Relaxed point defects in Ba5Ga6O14 (Cmc21)

Each is one defect in a periodic cell, named by the atoms that it adds and removes. Nearby atoms may have rearranged, and its site needn't be the most stable one. Unless it was free, the lattice is the bulk crystal's, which may come from another functional.

One interstitial Si atom (Ba20Ga24O56Si), relaxed in r2SCAN with the lattice free:
101
Lattice="0.106 -11.7343 -0.0888 -12.2905 0.1085 -0.0817 18.1985 17.3534 -11.2237" pbc="T T T"
Ba 17.952 5.838 -11.266
Ba 7.068 13.863 -11.198
Ba 16.844 9.515 -10.855
Ba 8.114 9.99 -10.867
Ba 14.076 15.609 -10.876
Ba 10.694 15.46 -10.32
O 12.422 5.862 -10.13
O 6.433 8.095 -10.063
O 6.187 11.62 -10.117
O 12.526 13.72 -9.862
O 3.653 5.378 -9.456
O 8.849 5.436 -9.496
O 9.783 8.326 -9.503
O 3.612 14.18 -9.511
O 6.308 3.97 -9.407
O 15.093 8.29 -9.376
O 12.463 9.714 -9.383
O 14.99 11.19 -9.447
O 9.918 11.284 -9.414
O 8.882 2.501 -9.276
Ga 4.585 3.858 -8.713
Ga 10.769 9.704 -8.661
Ga 7.974 4.017 -8.574
Ga 1.839 9.836 -8.635
Ga 3.263 6.91 -8.452
Ga 9.298 6.88 -8.413
Ga 3.119 12.731 -8.42
Ga 12.428 5.831 -8.311
Ga 6.343 8.058 -8.258
Ga 6.164 11.623 -8.304
Ga 9.386 12.705 -8.334
Ga 12.594 2.111 -8.159
O 12.466 3.972 -7.799
O 6.224 9.841 -7.706
O 7.882 0.488 -7.568
O 4.744 0.499 -7.514
O 10.828 6.327 -7.476
O 1.672 6.568 -7.497
O 4.789 7.332 -7.462
O 10.97 1.493 -7.376
O 1.828 1.577 -7.373
O 7.87 7.427 -7.345
O 4.434 3.775 -6.926
O 10.484 9.659 -6.886
O 8.169 4.031 -6.784
O 1.996 9.82 -6.825
Ba 8.268 -1.667 -6.1
Ba 2.145 4.373 -6.122
Ba 4.571 -2.04 -5.89
Ba -1.647 3.999 -5.911
Ba -0.014 -0.301 -5.826
Ba 6.172 5.53 -5.754
Ba 7.592 1.909 -5.313
Ba 4.077 1.624 -5.191
Ba -2.049 7.588 -5.245
Ba 1.662 -3.889 -5.101
O 6.04 -0.16 -4.503
O -0.207 5.819 -4.506
O 6.1 -4.009 -4.321
O -0.322 -2.427 -4.333
O 5.795 3.41 -4.254
O 1.842 0.381 -4.104
O 3.315 5.95 -4.13
O -2.557 0.262 -3.98
O -0.432 2.283 -3.952
O -3.798 -5.555 -3.93
O -3.625 -2.58 -3.879
O -3.12 3.17 -3.772
O 2.436 3.214 -3.822
O 3.677 -2.899 -3.51
Ga -4.727 -3.993 -3.268
Ga 1.218 1.978 -3.265
Ga 4.689 -4.676 -3.091
Ga -1.996 1.829 -3.057
Ga -3.421 -7.037 -2.904
Ga 3 -7.025 -2.89
Ga -3.142 -1.103 -2.868
Ga -0.153 -6.006 -2.77
Ga -6.079 -0.013 -2.779
Ga -0.537 -2.479 -2.555
Ga -6.551 3.525 -2.549
Ga 2.023 -0.466 -2.443
Si -8.568 -1.927 -2.21
O -6.517 1.686 -2.073
O -1.782 -6.678 -2.008
O 1.394 -6.671 -1.952
O -0.318 -4.266 -2.041
O -4.495 -0.324 -1.891
O -4.884 -7.491 -1.794
O -7.164 -1.163 -1.798
O -8.028 -7.662 -1.739
O -2.042 -1.889 -1.587
O 0.681 -1.484 -1.633
O 1.615 1.257 -1.585
O -4.638 -3.985 -1.454
O -2.03 1.8 -1.241
O -8.93 -2.841 -0.941
Ba -8.282 -10.377 -0.487
Ba -2.437 -4.569 -0.54
Ba -4.39 -9.793 -0.382
Ba -6.196 -5.669 -0.135
